Relaxed structures from a DFT study of an adlayer of CHC on Al/Ru-terminated RuAl(110)

They can include metastable forms and reference structures, such as a clean host or a free molecule. Learned potentials proposed many of the starting structures, and made any amorphous part.

A slab (Al32C18H9Ru32), relaxed in rev-vdW-DF2 with the first 32 atoms held:
91
Lattice="10.3674 0 0 -3.4558 9.7744 0 0 0 22.5" pbc="T T F"
Ru 0.864 1.222 6
Al 3.456 1.222 6
Ru 6.048 1.222 6
Al 8.639 1.222 6
Al 0 3.665 6
Ru 2.592 3.665 6
Al 5.184 3.665 6
Ru 7.776 3.665 6
Ru -0.864 6.109 6
Al 1.728 6.109 6
Ru 4.32 6.109 6
Al 6.912 6.109 6
Al -1.728 8.553 6
Ru 0.864 8.553 6
Al 3.456 8.553 6
Ru 6.048 8.553 6
Al 0 0 8.116
Ru 2.592 0 8.116
Al 5.184 0 8.116
Ru 7.776 0 8.116
Ru -0.864 2.444 8.116
Al 1.728 2.444 8.116
Ru 4.32 2.444 8.116
Al 6.912 2.444 8.116
Al -1.728 4.887 8.116
Ru 0.864 4.887 8.116
Al 3.456 4.887 8.116
Ru 6.048 4.887 8.116
Ru -2.592 7.331 8.116
Al 0 7.331 8.116
Ru 2.592 7.331 8.116
Al 5.184 7.331 8.116
Al 8.604 1.175 10.142
Al 3.456 8.57 10.126
Al 3.421 1.249 10.168
Ru 6.015 1.241 10.239
Al 0.005 3.667 10.16
Al 5.162 3.678 10.153
Al 6.949 6.093 10.193
Al 1.753 6.151 10.179
Al -1.743 8.546 10.191
Ru 0.851 8.587 10.238
Ru 0.831 1.222 10.265
Ru 7.79 3.636 10.257
Ru 2.561 3.696 10.299
Ru -0.818 6.091 10.282
Ru 4.354 6.132 10.284
Ru 6.051 8.498 10.302
Al 5.194 0.03 12.308
Al 1.637 2.453 12.331
Al 6.819 2.469 12.303
Al -1.635 4.793 12.282
Al 3.428 4.984 12.319
Al 0.022 7.404 12.276
Al 6.85 9.751 12.327
Ru 9.449 2.338 12.41
Ru 4.323 2.419 12.437
Ru 6.024 4.866 12.428
Ru 2.734 7.418 12.389
Ru 4.348 9.704 12.382
Ru 2.653 0.007 12.453
Ru -2.47 7.319 12.483
Ru 0.994 4.974 12.638
Al 5.262 7.338 13.045
C 7.844 1.676 13.714
C -0.005 3.365 13.729
C 7.27 5.56 13.681
C 1.129 6.82 13.739
C 2.713 1.765 13.769
C 4.411 4.21 13.787
C -2.489 9.08 13.805
C 8.91 0.891 13.931
C 5.478 3.419 13.946
C 3.052 8.918 13.859
C 3.809 1.006 13.962
C 2.271 6.152 13.975
C -1.336 8.448 13.999
C -1.921 5.818 14.159
C 0.814 4.012 14.491
H 9.452 0.528 14.806
H 4.345 0.644 14.839
H 6.047 3.036 14.791
H 2.839 5.813 14.842
H -0.736 8.099 14.835
H -1.311 5.972 15.037
C 5.403 7.249 15.007
C 2.841 9.089 15.077
H 1.21 4.199 15.479
H 2.775 9.171 16.145
C 5.545 7.138 16.218
H 5.672 7.043 17.278
